Relaxed structures from a DFT study of the intrinsic stacking fault on (111) in a random zinc-blende Ga0.75Al0.25Sb alloy

They can include metastable forms and reference structures, such as a clean host or a free molecule. Learned potentials proposed many of the starting structures, and made any amorphous part.

The alloy (18 Al, 54 Ga and 72 Sb atoms), relaxed in r2SCAN:
144
Lattice="13.0355 -7.5261 0 0 15.0521 0 2.1726 1.2543 21.3214" pbc="T T T"
Al 8.695 -2.514 0.428
Al 13.043 -2.51 0.433
Ga 2.174 1.251 0.445
Al 6.519 1.264 0.433
Ga 10.869 1.263 0.429
Ga 4.349 5.023 0.432
Ga 8.696 5.02 0.425
Ga 13.037 5.017 0.438
Ga 2.172 8.785 0.428
Ga 6.517 8.781 0.423
Ga 10.864 8.772 0.436
Ga 4.335 12.539 0.424
Sb 8.698 -2.513 3.098
Sb 13.035 -2.513 3.102
Sb 2.172 1.258 3.099
Sb 6.519 1.27 3.1
Sb 10.862 1.251 3.089
Sb 4.335 5.017 3.09
Sb 8.7 5.012 3.084
Sb 13.037 5.016 3.094
Sb 2.165 8.771 3.086
Sb 6.524 8.787 3.081
Sb 10.867 8.778 3.093
Sb 4.335 12.55 3.081
Ga 13.035 -5.02 3.989
Ga 10.869 -1.256 3.983
Al 6.515 -1.249 3.987
Ga 4.34 2.514 3.987
Ga 8.696 2.512 3.984
Ga 13.034 2.503 3.972
Ga 2.166 6.268 3.986
Al 6.52 6.271 3.98
Ga 10.864 6.27 3.976
Al 4.341 10.037 3.982
Ga 8.697 10.029 3.982
Ga 2.17 13.803 3.978
Sb 13.051 2.505 6.643
Sb 10.854 6.271 6.649
Sb 13.037 -5.021 6.66
Sb 10.873 -1.263 6.651
Sb 6.508 -1.248 6.665
Sb 4.341 2.517 6.66
Sb 8.684 2.513 6.655
Sb 2.178 6.272 6.66
Sb 6.509 6.273 6.664
Sb 4.348 10.038 6.668
Sb 8.684 10.021 6.653
Sb 2.184 13.809 6.652
Al 10.874 1.252 7.547
Ga 8.679 5.022 7.547
Al 13.044 5.019 7.544
Ga 10.861 8.778 7.541
Al 8.69 -2.511 7.55
Ga 13.045 -2.512 7.551
Ga 2.177 1.259 7.554
Ga 6.508 1.261 7.551
Ga 4.344 5.018 7.56
Ga 2.18 8.779 7.555
Ga 6.513 8.775 7.56
Ga 4.343 12.547 7.562
Sb 8.69 -2.495 10.231
Sb 13.039 -2.506 10.224
Sb 6.506 1.249 10.221
Sb 2.173 1.253 10.228
Sb 10.88 1.25 10.231
Sb 4.341 5.012 10.23
Sb 8.676 5.022 10.215
Sb 13.048 5.01 10.227
Sb 2.173 8.78 10.227
Sb 6.507 8.777 10.228
Sb 10.871 8.786 10.212
Sb 4.347 12.542 10.23
Ga 13.037 -5.013 11.104
Ga 6.513 -1.252 11.119
Ga 10.867 -1.256 11.121
Ga 4.343 2.503 11.117
Al 8.69 2.505 11.112
Ga 13.046 2.508 11.124
Ga 2.175 6.275 11.11
Ga 6.506 6.272 11.116
Al 10.861 6.27 11.108
Ga 4.34 10.034 11.115
Al 8.69 10.039 11.116
Ga 2.18 13.796 11.118
Sb 13.023 -5.013 13.762
Sb 6.522 -1.258 13.776
Sb 10.857 -1.259 13.775
Sb 4.357 2.5 13.774
Sb 8.694 2.505 13.782
Sb 13.036 2.524 13.778
Sb 2.185 6.281 13.765
Sb 6.517 6.272 13.774
Sb 10.845 6.267 13.778
Sb 4.347 10.037 13.772
Sb 8.685 10.03 13.786
Sb 2.18 13.797 13.772
Ga 10.852 -3.764 14.663
Ga 4.352 -0.01 14.653
Ga 8.69 -0.004 14.662
Al 13.037 0.004 14.661
Al 2.172 3.764 14.651
Ga 6.525 3.762 14.656
Ga 10.858 3.765 14.668
Ga 4.352 7.535 14.658
Ga 8.681 7.525 14.67
Al 13.025 7.523 14.66
Ga 2.178 11.292 14.658
Ga 6.515 11.288 14.663
Sb 10.861 -3.768 17.321
Sb 4.341 -0.013 17.311
Sb 8.703 -0.011 17.32
Sb 13.039 -0.001 17.331
Sb 2.162 3.765 17.32
Sb 6.526 3.767 17.312
Sb 10.863 3.761 17.323
Sb 4.342 7.541 17.318
Sb 8.683 7.529 17.324
Sb 13.02 7.518 17.33
Sb 2.168 11.292 17.316
Sb 6.514 11.289 17.32
Ga 8.689 -2.517 18.202
Ga 13.027 -2.511 18.208
Al 2.165 1.248 18.212
Al 6.52 1.247 18.201
Ga 10.869 1.254 18.205
Al 4.347 5.023 18.204
Ga 8.695 5.024 18.202
Ga 13.032 5.011 18.21
Ga 2.171 8.791 18.206
Ga 6.515 8.785 18.208
Ga 10.855 8.779 18.211
Ga 4.341 12.536 18.205
Sb 8.681 -2.511 20.86
Sb 13.041 -2.524 20.862
Sb 2.177 1.252 20.883
Sb 6.513 1.251 20.871
Sb 10.874 1.261 20.862
Sb 4.361 5.012 20.873
Sb 8.693 5.033 20.86
Sb 13.04 5.022 20.866
Sb 2.177 8.792 20.863
Sb 6.516 8.783 20.867
Sb 10.864 8.782 20.868
Sb 4.341 12.544 20.864

The alloy (18 Al, 54 Ga and 72 Sb atoms), relaxed in r2SCAN:
144
Lattice="13.0355 -7.5261 0 0 15.0521 0 -2.1726 1.2543 21.3205" pbc="T T T"
Al 8.692 -2.514 0.428
Ga 2.169 1.251 0.445
Al 6.515 1.264 0.434
Ga 10.867 1.262 0.428
Al 0.002 5.016 0.433
Ga 4.345 5.023 0.432
Ga 8.692 5.021 0.427
Ga 2.167 8.785 0.428
Ga 6.515 8.782 0.424
Ga 10.86 8.772 0.436
Ga -0.003 12.541 0.436
Ga 4.331 12.54 0.427
Sb 10.867 -6.273 3.093
Sb 4.335 -2.503 3.084
Sb 8.703 -2.512 3.098
Sb 10.865 1.248 3.089
Sb 2.171 1.257 3.098
Sb 6.52 1.27 3.101
Sb -0.005 5.015 3.103
Sb 4.337 5.018 3.089
Sb 8.703 5.015 3.086
Sb 2.161 8.773 3.086
Sb 6.528 8.789 3.082
Sb 0 12.537 3.092
Ga 8.7 -5.019 3.986
Al 6.52 -1.252 3.986
Ga 10.868 -1.254 3.994
Ga -0.001 2.507 3.988
Ga 4.338 2.515 3.986
Ga 8.703 2.511 3.976
Ga 2.164 6.268 3.981
Al 6.521 6.273 3.981
Ga 10.872 6.272 3.977
Ga -0.005 10.03 3.981
Al 4.34 10.033 3.98
Ga 2.163 13.801 3.976
Sb 2.167 -1.25 6.649
Sb 8.707 2.507 6.647
Sb 6.528 -1.266 6.664
Sb 10.867 -1.254 6.665
Sb -0.005 2.514 6.659
Sb 4.336 2.513 6.657
Sb 2.165 6.273 6.654
Sb 6.51 6.273 6.663
Sb 10.874 6.281 6.651
Sb 0.003 10.036 6.656
Sb 4.34 10.022 6.663
Sb 8.693 10.031 6.66
Ga 2.162 1.256 7.545
Al 6.527 1.253 7.549
Ga 4.331 5.023 7.547
Ga 0.003 12.547 7.546
Ga 10.868 -6.269 7.554
Ga 8.702 -2.515 7.557
Ga 10.872 1.255 7.552
Ga 0.002 5.017 7.553
Al 8.699 5.02 7.551
Ga 2.166 8.773 7.554
Ga 6.519 8.781 7.553
Al 4.343 12.541 7.556
Sb 4.34 -2.492 10.235
Sb 8.694 -2.507 10.228
Sb 2.16 1.247 10.218
Sb 6.533 1.253 10.233
Sb 10.864 1.255 10.225
Sb -0.003 5.011 10.225
Sb 4.329 5.023 10.216
Sb 8.704 5.01 10.233
Sb 2.159 8.776 10.224
Sb 6.526 8.789 10.221
Sb 10.863 8.777 10.228
Sb 0.003 12.541 10.221
Ga 8.694 -5.013 11.109
Ga 6.521 -1.255 11.121
Ga 10.867 -1.251 11.108
Ga -0.002 2.503 11.114
Al 4.342 2.505 11.111
Ga 8.701 2.507 11.126
Ga 2.159 6.272 11.116
Al 6.515 6.27 11.109
Ga 10.873 6.268 11.116
Ga -0.006 10.035 11.113
Al 4.341 10.04 11.115
Ga 2.163 13.8 11.121
Sb 6.511 -1.259 13.775
Sb 10.876 -1.244 13.764
Sb 0.012 2.5 13.771
Sb 4.348 2.505 13.782
Sb 8.691 2.523 13.779
Sb 2.172 6.272 13.774
Sb 6.5 6.266 13.779
Sb 10.872 6.271 13.771
Sb 0.002 10.039 13.77
Sb 4.339 10.03 13.786
Sb 8.678 10.039 13.766
Sb 2.175 13.795 13.777
Al 10.865 -3.761 14.65
Ga 4.345 -0.004 14.662
Al 8.693 0.003 14.661
Ga 2.181 3.763 14.656
Ga 6.513 3.764 14.668
Ga 10.87 3.766 14.658
Ga 0.008 7.535 14.656
Ga 4.337 7.525 14.67
Al 8.681 7.521 14.66
Ga 2.171 11.288 14.664
Ga 6.507 11.288 14.662
Ga 0.008 15.043 14.654
Sb 10.858 -3.761 17.319
Sb 4.362 -0.011 17.32
Sb 8.698 -0.001 17.331
Sb 2.185 3.767 17.311
Sb 6.521 3.76 17.324
Sb 10.863 3.766 17.316
Sb 0.002 7.542 17.316
Sb 4.342 7.529 17.324
Sb 8.68 7.517 17.329
Sb 2.173 11.289 17.32
Sb 6.519 11.284 17.32
Sb 0 15.04 17.311
Ga 8.685 -2.511 18.206
Al 2.177 1.248 18.201
Ga 6.527 1.253 18.206
Ga 10.865 1.265 18.205
Al 0.004 5.024 18.204
Ga 4.352 5.024 18.203
Ga 8.689 5.011 18.21
Ga 2.172 8.786 18.208
Ga 6.512 8.779 18.21
Al 10.858 8.775 18.213
Ga -0.001 12.536 18.205
Ga 4.346 12.536 18.203
Sb 8.692 -2.525 20.86
Sb 2.162 1.25 20.871
Sb 6.524 1.261 20.863
Sb 10.864 1.265 20.86
Sb 0.011 5.013 20.872
Sb 4.344 5.034 20.861
Sb 8.689 5.021 20.866
Sb 2.166 8.784 20.868
Sb 6.515 8.782 20.867
Sb 10.862 8.778 20.883
Sb -0.008 12.544 20.864
Sb 4.331 12.542 20.861

The alloy (18 Al, 54 Ga and 72 Sb atoms), relaxed in r2SCAN:
144
Lattice="13.0355 -7.5261 0 0 15.0521 0 0 -2.5087 21.321" pbc="T T T"
Ga 10.863 -6.284 0.435
Ga 4.333 -2.515 0.425
Al 8.692 -2.517 0.428
Ga 2.172 1.247 0.446
Al 6.518 1.26 0.433
Ga 10.869 1.26 0.43
Al 0.005 5.012 0.432
Ga 4.347 5.02 0.431
Ga 8.695 5.017 0.425
Ga 2.169 8.781 0.428
Ga 6.515 8.778 0.424
Ga -0.001 12.539 0.438
Sb 10.869 -6.276 3.093
Sb 4.335 -2.5 3.082
Sb 8.698 -2.511 3.097
Sb 2.171 1.257 3.1
Sb 6.52 1.27 3.101
Sb 10.864 1.253 3.091
Sb -0.001 5.013 3.102
Sb 4.335 5.018 3.088
Sb 8.703 5.014 3.084
Sb 2.163 8.772 3.085
Sb 6.525 8.786 3.082
Sb 0.002 12.542 3.094
Ga 8.702 -5.021 3.976
Ga 2.167 -1.251 3.981
Ga 10.87 -1.255 3.983
Al 6.515 -1.249 3.99
Ga 0 2.507 3.99
Ga 4.34 2.514 3.984
Ga 8.697 2.513 3.982
Ga 2.165 6.269 3.984
Al 6.521 6.268 3.98
Ga 10.868 6.269 3.98
Ga -0.001 10.034 3.978
Al 4.338 10.039 3.978
Sb 8.7 -5.029 6.647
Sb 10.876 -1.257 6.65
Sb 6.506 -1.252 6.669
Sb 2.17 -1.249 6.656
Sb 0.003 2.506 6.662
Sb 4.335 2.512 6.656
Sb 8.684 2.511 6.653
Sb 2.175 6.276 6.657
Sb 6.513 6.26 6.663
Sb 10.865 6.268 6.655
Sb 0.012 10.045 6.652
Sb 4.338 10.042 6.66
Al 8.698 -2.514 7.55
Ga 6.505 1.264 7.545
Al 10.872 1.257 7.548
Ga 0.009 5.016 7.55
Ga 8.692 5.016 7.547
Ga 10.87 -6.277 7.551
Ga 4.331 -2.505 7.56
Ga 2.173 1.254 7.554
Ga 4.337 5.012 7.555
Ga 2.173 8.785 7.555
Al 6.517 8.779 7.554
Ga 0.005 12.549 7.553
Sb 10.865 -6.271 10.224
Sb 4.331 -2.515 10.227
Sb 8.707 -2.515 10.233
Sb 2.169 1.248 10.226
Sb 10.876 1.246 10.23
Sb 6.503 1.262 10.215
Sb 0.002 5.016 10.223
Sb 4.332 5.014 10.224
Sb 8.7 5.023 10.216
Sb 2.175 8.778 10.226
Sb 6.516 8.796 10.234
Sb 0 12.541 10.227
Ga 8.695 -5.021 11.124
Ga 2.168 -1.259 11.118
Al 6.517 -1.257 11.11
Ga 10.874 -1.257 11.123
Ga 0.003 2.51 11.106
Ga 4.332 2.509 11.115
Al 8.689 2.506 11.11
Ga 2.166 6.271 11.114
Al 6.516 6.276 11.114
Ga 10.866 6.275 11.107
Ga 0.008 10.032 11.117
Ga 4.338 10.036 11.121
Sb 8.685 -5.023 13.777
Sb 2.183 -1.263 13.775
Sb 6.521 -1.258 13.781
Sb 10.864 -1.24 13.778
Sb 0.013 2.518 13.763
Sb 4.344 2.509 13.774
Sb 8.672 2.504 13.779
Sb 2.175 6.275 13.771
Sb 6.512 6.267 13.785
Sb 10.85 6.276 13.764
Sb 0.008 10.034 13.771
Sb 4.349 10.031 13.777
Ga 6.518 -3.766 14.662
Al 10.866 -3.759 14.661
Al -0.001 0.003 14.652
Ga 4.353 0.001 14.655
Ga 8.686 0.002 14.667
Ga 2.179 3.773 14.656
Ga 6.509 3.763 14.669
Al 10.853 3.759 14.66
Ga 0.006 7.531 14.657
Ga 4.343 7.526 14.664
Ga 8.679 7.525 14.663
Ga 2.18 11.28 14.654
Sb 13.027 -7.52 17.321
Sb 6.533 -3.77 17.319
Sb 10.869 -3.76 17.331
Sb 4.356 0.008 17.311
Sb 8.692 0.001 17.323
Sb 13.033 0.006 17.316
Sb 2.171 3.782 17.317
Sb 6.512 3.769 17.323
Sb 10.85 3.759 17.33
Sb 4.343 7.529 17.32
Sb 8.689 7.524 17.321
Sb 2.171 11.28 17.311
Ga 10.855 -6.272 18.208
Al 4.349 -2.513 18.2
Ga 8.698 -2.507 18.205
Al 2.176 1.263 18.204
Ga 6.524 1.263 18.202
Ga 10.861 1.25 18.209
Ga 0 5.03 18.206
Ga 4.343 5.025 18.208
Ga 8.683 5.018 18.211
Al 13.03 5.014 18.212
Ga 2.17 8.775 18.205
Ga 6.517 8.775 18.202
Sb 10.866 -6.291 20.862
Sb 4.338 -2.516 20.871
Sb 8.7 -2.505 20.862
Sb 2.187 1.244 20.873
Sb 6.518 1.266 20.861
Sb 10.865 1.255 20.866
Sb 0.002 5.024 20.862
Sb 4.34 5.017 20.867
Sb 8.689 5.015 20.867
Sb 2.166 8.778 20.865
Sb 6.505 8.774 20.86
Sb 0.003 12.538 20.882

The alloy (18 Al, 54 Ga and 72 Sb atoms), relaxed in r2SCAN:
144
Lattice="13.0355 -7.5261 0 0 15.0521 0 -2.1726 1.2543 21.3212" pbc="T T T"
Al 8.695 -2.516 0.434
Al 6.518 1.262 0.434
Ga 10.869 1.26 0.435
Al 0.006 5.013 0.435
Ga 4.349 5.021 0.437
Ga 8.696 5.021 0.429
Ga 2.171 8.782 0.429
Ga 6.517 8.779 0.428
Ga 10.865 8.77 0.436
Ga 0 12.54 0.443
Ga 4.333 12.537 0.429
Ga 2.173 1.249 0.45
Sb 10.867 -6.272 3.093
Sb 4.331 -2.501 3.086
Sb 8.698 -2.509 3.106
Sb 2.17 1.257 3.104
Sb 6.517 1.273 3.101
Sb 10.861 1.25 3.096
Sb -0.005 5.014 3.106
Sb 4.336 5.018 3.095
Sb 8.701 5.017 3.087
Sb 2.159 8.771 3.085
Sb 6.525 8.791 3.087
Sb -0.002 12.54 3.1
Ga 8.702 -5.02 3.981
Ga 10.868 -1.255 3.992
Al 6.512 -1.246 3.983
Ga -0.002 2.507 3.987
Ga 4.338 2.514 3.987
Ga 8.695 2.515 3.976
Ga 2.163 6.268 3.981
Al 6.521 6.274 3.98
Ga 10.867 6.275 3.977
Ga -0.003 10.029 3.977
Al 4.335 10.035 3.977
Ga 2.164 13.801 3.98
Sb 8.699 -5.02 6.639
Sb 6.504 -1.252 6.648
Sb 10.87 -1.257 6.647
Sb 0.005 2.507 6.644
Sb 4.34 2.513 6.645
Sb 8.687 2.516 6.632
Sb 2.174 6.269 6.638
Sb 10.868 6.282 6.636
Sb 0.005 10.027 6.635
Sb 4.335 10.027 6.647
Sb 2.169 13.796 6.639
Sb 6.521 6.278 6.651
Ga 10.871 -3.768 7.531
Ga 0.003 0.003 7.531
Ga 4.333 0.003 7.533
Al 8.685 0.004 7.538
Ga 2.169 3.766 7.531
Ga 6.516 3.765 7.525
Al 10.865 3.767 7.532
Ga 0.008 7.522 7.53
Ga 4.339 7.52 7.533
Ga 8.7 7.53 7.533
Ga 2.166 11.288 7.531
Al 6.516 11.285 7.54
Sb 6.528 -3.763 10.217
Sb 10.868 -3.76 10.207
Sb 0.004 0.003 10.205
Sb 4.343 -0.015 10.204
Sb 8.692 0.002 10.222
Sb 2.165 3.768 10.203
Sb 6.531 3.751 10.195
Sb 10.864 3.765 10.217
Sb -0.002 7.534 10.205
Sb 4.331 7.519 10.201
Sb 8.704 7.533 10.205
Sb 2.159 11.294 10.203
Ga 8.702 -5.013 11.102
Ga 6.519 -1.257 11.108
Ga 10.87 -1.251 11.098
Ga 0.001 2.509 11.099
Al 4.348 2.503 11.097
Ga 8.698 2.51 11.112
Ga 2.16 6.273 11.102
Al 6.518 6.267 11.092
Ga 10.873 6.275 11.103
Ga -0.003 10.038 11.107
Al 4.339 10.036 11.103
Ga 2.168 13.796 11.101
Sb 6.506 -1.26 13.776
Sb 10.878 -1.244 13.767
Sb 0.014 2.499 13.772
Sb 4.35 2.503 13.783
Sb 8.687 2.527 13.78
Sb 2.17 6.272 13.775
Sb 6.499 6.264 13.776
Sb 10.872 6.272 13.771
Sb 0.002 10.038 13.777
Sb 4.335 10.03 13.787
Sb 8.679 10.04 13.77
Sb 2.177 13.792 13.775
Al 10.866 -3.762 14.655
Ga 4.342 -0.005 14.67
Al 8.69 0.004 14.659
Ga 2.182 3.763 14.66
Ga 6.512 3.765 14.677
Ga 10.867 3.768 14.663
Ga 0.007 7.535 14.665
Ga 4.335 7.524 14.673
Al 8.679 7.52 14.663
Ga 2.169 11.289 14.673
Ga 6.504 11.287 14.667
Ga 0.009 15.043 14.656
Sb 10.856 -3.759 17.324
Sb 4.36 -0.01 17.326
Sb 8.695 0 17.331
Sb 2.183 3.768 17.315
Sb 6.519 3.762 17.331
Sb 10.86 3.767 17.321
Sb -0.001 7.543 17.324
Sb 4.341 7.53 17.326
Sb 8.677 7.518 17.333
Sb 2.172 11.29 17.328
Sb 6.517 11.285 17.325
Sb -0.001 15.04 17.313
Ga 8.684 -2.51 18.21
Al 2.176 1.248 18.205
Ga 6.527 1.253 18.21
Ga 10.862 1.265 18.209
Al 0.004 5.023 18.209
Ga 4.351 5.025 18.207
Ga 8.689 5.012 18.215
Ga 2.173 8.785 18.212
Ga 6.511 8.779 18.213
Al 10.858 8.775 18.215
Ga -0.003 12.537 18.209
Ga 4.346 12.536 18.209
Sb 8.696 -2.526 20.864
Sb 2.166 1.247 20.875
Sb 6.529 1.258 20.867
Sb 10.866 1.262 20.865
Sb 0.017 5.009 20.878
Sb 4.348 5.032 20.864
Sb 8.694 5.019 20.872
Sb 2.171 8.781 20.871
Sb 6.519 8.781 20.87
Sb 10.868 8.775 20.886
Sb -0.006 12.542 20.868
Sb 4.336 12.54 20.867

The alloy (18 Al, 54 Ga and 72 Sb atoms), relaxed in r2SCAN:
144
Lattice="13.0355 -7.5261 0 0 15.0521 0 0 -2.5087 21.321" pbc="T T T"
Ga 10.863 -6.279 0.437
Ga 4.331 -2.513 0.43
Al 8.693 -2.513 0.434
Al 6.517 1.265 0.434
Ga 10.868 1.263 0.436
Al 0.005 5.016 0.435
Ga 4.348 5.024 0.437
Ga 8.694 5.023 0.429
Ga 2.169 8.784 0.429
Ga 6.516 8.781 0.428
Ga -0.001 12.542 0.443
Ga 2.172 1.25 0.451
Sb 10.869 -6.275 3.093
Sb 4.333 -2.505 3.087
Sb 8.7 -2.513 3.105
Sb 13.034 -2.516 3.106
Sb 10.863 1.247 3.097
Sb 2.172 1.252 3.105
Sb 6.52 1.268 3.101
Sb 4.338 5.015 3.094
Sb 8.703 5.013 3.088
Sb 2.161 8.767 3.085
Sb 6.528 8.786 3.087
Sb 0.001 12.536 3.1
Ga 8.703 -5.022 3.981
Ga 2.166 -1.255 3.982
Al 6.513 -1.251 3.985
Ga 10.871 -1.259 3.988
Ga 0 2.504 3.989
Ga 4.34 2.511 3.984
Ga 8.696 2.512 3.978
Ga 2.166 6.265 3.982
Al 6.523 6.271 3.981
Ga 10.869 6.272 3.975
Ga -0.001 10.026 3.979
Al 4.337 10.031 3.975
Sb 8.699 -5.019 6.638
Sb 2.169 -1.256 6.642
Sb 10.872 -1.258 6.641
Sb 0.005 2.508 6.646
Sb 4.339 2.514 6.641
Sb 8.685 2.519 6.634
Sb 2.176 6.269 6.64
Sb 10.869 6.283 6.634
Sb 0.007 10.028 6.638
Sb 4.335 10.027 6.645
Sb 6.501 -1.253 6.65
Sb 6.518 6.279 6.652
Al 6.513 -3.772 7.541
Ga 10.87 -3.767 7.531
Ga 0.002 0.003 7.532
Ga 4.33 0.008 7.535
Al 8.687 0.001 7.53
Ga 2.172 3.766 7.531
Ga 6.509 3.767 7.526
Al 10.867 3.769 7.532
Ga 0.008 7.521 7.53
Ga 4.338 7.524 7.538
Ga 8.699 7.53 7.529
Ga 2.17 11.287 7.535
Sb 6.517 -3.781 10.22
Sb 10.865 -3.763 10.206
Sb 0.004 0.004 10.207
Sb 4.337 0.004 10.207
Sb 8.703 -0.009 10.209
Sb 2.171 3.771 10.204
Sb 6.507 3.754 10.197
Sb 10.873 3.771 10.215
Sb 0.001 7.529 10.204
Sb 4.331 7.531 10.207
Sb 8.703 7.528 10.2
Sb 2.175 11.292 10.208
Ga 8.699 -5.024 11.104
Ga 2.172 -1.253 11.101
Al 6.52 -1.261 11.107
Ga 10.875 -1.256 11.103
Ga 0.005 2.514 11.093
Ga 4.334 2.511 11.101
Al 8.691 2.505 11.104
Ga 2.166 6.276 11.102
Al 6.515 6.272 11.096
Ga 10.871 6.281 11.1
Ga 0.009 10.035 11.102
Ga 4.338 10.032 11.109
Sb 8.683 -5.025 13.773
Sb 2.185 -1.264 13.773
Sb 6.521 -1.261 13.789
Sb 10.862 -1.238 13.774
Sb 0.015 2.52 13.763
Sb 4.343 2.509 13.774
Sb 8.67 2.502 13.784
Sb 2.173 6.275 13.774
Sb 6.511 6.268 13.782
Sb 10.851 6.279 13.769
Sb 0.008 10.033 13.771
Sb 4.348 10.027 13.779
Ga 6.517 -3.771 14.669
Al 10.865 -3.759 14.659
Al 0.002 0.004 14.654
Ga 4.353 0 14.662
Ga 8.686 0 14.676
Ga 2.18 3.772 14.663
Ga 6.507 3.763 14.675
Al 10.853 3.759 14.663
Ga 0.004 7.529 14.663
Ga 4.343 7.523 14.671
Ga 8.677 7.524 14.669
Ga 2.18 11.279 14.658
Sb 13.029 -7.522 17.324
Sb 6.533 -3.774 17.325
Sb 10.868 -3.762 17.33
Sb 4.355 0.006 17.316
Sb 8.693 -0.002 17.331
Sb 13.032 0.004 17.321
Sb 2.171 3.78 17.322
Sb 6.512 3.768 17.328
Sb 10.85 3.756 17.332
Sb 4.344 7.526 17.327
Sb 8.689 7.522 17.325
Sb 2.171 11.278 17.314
Ga 10.856 -6.272 18.21
Al 4.349 -2.514 18.204
Ga 8.699 -2.509 18.21
Ga 13.034 -2.497 18.209
Al 2.176 1.261 18.209
Ga 6.524 1.263 18.205
Ga 10.861 1.251 18.216
Ga 4.343 5.023 18.213
Ga 8.684 5.017 18.213
Al 13.03 5.013 18.216
Ga 2.169 8.774 18.208
Ga 6.518 8.774 18.209
Sb 10.866 -6.285 20.864
Sb 4.337 -2.512 20.875
Sb 8.7 -2.501 20.867
Sb 2.187 1.249 20.878
Sb 6.519 1.272 20.863
Sb 10.865 1.259 20.872
Sb 0.001 5.028 20.865
Sb 4.341 5.021 20.872
Sb 8.69 5.021 20.87
Sb 2.165 8.782 20.867
Sb 6.506 8.78 20.866
Sb 0.003 12.542 20.886

The alloy (18 Al, 54 Ga and 72 Sb atoms), relaxed in r2SCAN:
144
Lattice="13.0355 -7.5261 0 0 15.0521 0 2.1726 1.2543 21.3213" pbc="T T T"
Al 8.692 -2.516 0.434
Al 13.039 -2.512 0.436
Al 6.515 1.262 0.434
Ga 10.867 1.261 0.435
Ga 4.346 5.021 0.437
Ga 8.693 5.02 0.429
Ga 13.033 5.014 0.443
Ga 2.167 8.781 0.428
Ga 6.515 8.779 0.428
Ga 10.862 8.771 0.437
Ga 4.33 12.537 0.429
Ga 2.171 1.248 0.45
Sb 8.702 -2.509 3.105
Sb 13.036 -2.511 3.106
Sb 2.175 1.256 3.105
Sb 6.521 1.273 3.101
Sb 10.864 1.252 3.097
Sb 4.339 5.018 3.095
Sb 8.706 5.016 3.088
Sb 13.039 5.014 3.1
Sb 2.164 8.77 3.085
Sb 6.53 8.79 3.087
Sb 10.87 8.781 3.093
Sb 4.335 12.55 3.086
Ga 13.038 -5.018 3.985
Ga 10.873 -1.254 3.989
Al 6.515 -1.247 3.982
Ga 4.342 2.514 3.987
Ga 8.697 2.515 3.979
Ga 13.037 2.503 3.977
Ga 2.168 6.268 3.985
Al 6.524 6.273 3.979
Ga 10.871 6.276 3.976
Al 4.339 10.034 3.976
Ga 8.704 10.033 3.982
Ga 2.168 13.801 3.982
Sb 13.043 -5.018 6.641
Sb 6.501 -1.252 6.647
Sb 10.871 -1.256 6.642
Sb 4.341 2.513 6.645
Sb 8.682 2.517 6.636
Sb 13.044 2.499 6.634
Sb 2.177 6.269 6.644
Sb 6.516 6.276 6.649
Sb 10.868 6.283 6.634
Sb 4.335 10.025 6.646
Sb 8.696 10.034 6.64
Sb 2.171 13.795 6.642
Ga 10.873 -3.766 7.523
Ga 4.334 0.007 7.537
Al 8.684 -0.001 7.535
Ga 13.044 -0.005 7.532
Ga 2.172 3.764 7.534
Ga 6.509 3.769 7.533
Al 10.867 3.765 7.526
Ga 4.341 7.522 7.541
Ga 8.692 7.527 7.527
Ga 13.04 7.531 7.528
Ga 2.17 11.285 7.533
Al 6.509 11.286 7.541
Sb 10.871 -3.763 10.197
Sb 4.347 0.004 10.21
Sb 8.69 -0.016 10.216
Sb 13.038 0.001 10.207
Sb 2.177 3.767 10.207
Sb 6.512 3.765 10.206
Sb 10.876 3.753 10.206
Sb 4.342 7.532 10.21
Sb 8.682 7.521 10.197
Sb 13.045 7.534 10.2
Sb 2.172 11.291 10.206
Sb 6.505 11.294 10.22
Ga 13.042 -5.01 11.092
Ga 6.512 -1.254 11.113
Ga 10.87 -1.261 11.1
Ga 4.345 2.51 11.102
Al 8.694 2.502 11.108
Ga 13.047 2.507 11.106
Ga 2.176 6.276 11.096
Ga 6.509 6.272 11.099
Al 10.864 6.269 11.098
Ga 4.337 10.038 11.108
Al 8.689 10.035 11.104
Ga 2.178 13.8 11.096
Sb 13.023 -5.01 13.763
Sb 6.521 -1.26 13.783
Sb 10.855 -1.261 13.771
Sb 4.359 2.5 13.773
Sb 8.695 2.503 13.79
Sb 13.034 2.526 13.776
Sb 2.187 6.283 13.766
Sb 6.517 6.272 13.773
Sb 10.845 6.266 13.78
Sb 4.344 10.038 13.778
Sb 8.686 10.03 13.787
Sb 2.18 13.797 13.767
Ga 10.853 -3.764 14.668
Ga 4.351 -0.009 14.657
Ga 8.691 -0.007 14.67
Al 13.036 0.005 14.659
Al 2.174 3.766 14.653
Ga 6.526 3.764 14.663
Ga 10.859 3.765 14.677
Ga 4.353 7.534 14.664
Ga 8.681 7.524 14.675
Al 13.027 7.524 14.661
Ga 2.176 11.295 14.663
Ga 6.515 11.286 14.672
Sb 10.863 -3.767 17.325
Sb 4.342 -0.012 17.314
Sb 8.707 -0.011 17.326
Sb 13.04 0.001 17.331
Sb 2.165 3.767 17.323
Sb 6.528 3.769 17.317
Sb 10.866 3.761 17.331
Sb 4.344 7.542 17.323
Sb 8.685 7.53 17.328
Sb 13.023 7.52 17.331
Sb 2.168 11.294 17.321
Sb 6.516 11.289 17.327
Ga 8.69 -2.517 18.208
Ga 13.028 -2.509 18.21
Al 2.166 1.25 18.216
Al 6.521 1.247 18.203
Ga 10.871 1.253 18.211
Al 4.347 5.023 18.209
Ga 8.696 5.025 18.207
Ga 13.033 5.014 18.216
Ga 2.17 8.791 18.208
Ga 6.516 8.785 18.213
Ga 10.856 8.779 18.213
Ga 4.341 12.536 18.208
Sb 8.676 -2.513 20.866
Sb 13.037 -2.525 20.864
Sb 2.173 1.249 20.886
Sb 6.508 1.247 20.874
Sb 10.87 1.258 20.868
Sb 4.357 5.009 20.878
Sb 8.689 5.032 20.865
Sb 13.036 5.019 20.872
Sb 2.171 8.788 20.864
Sb 6.512 8.78 20.872
Sb 10.86 8.781 20.869
Sb 4.335 12.541 20.868
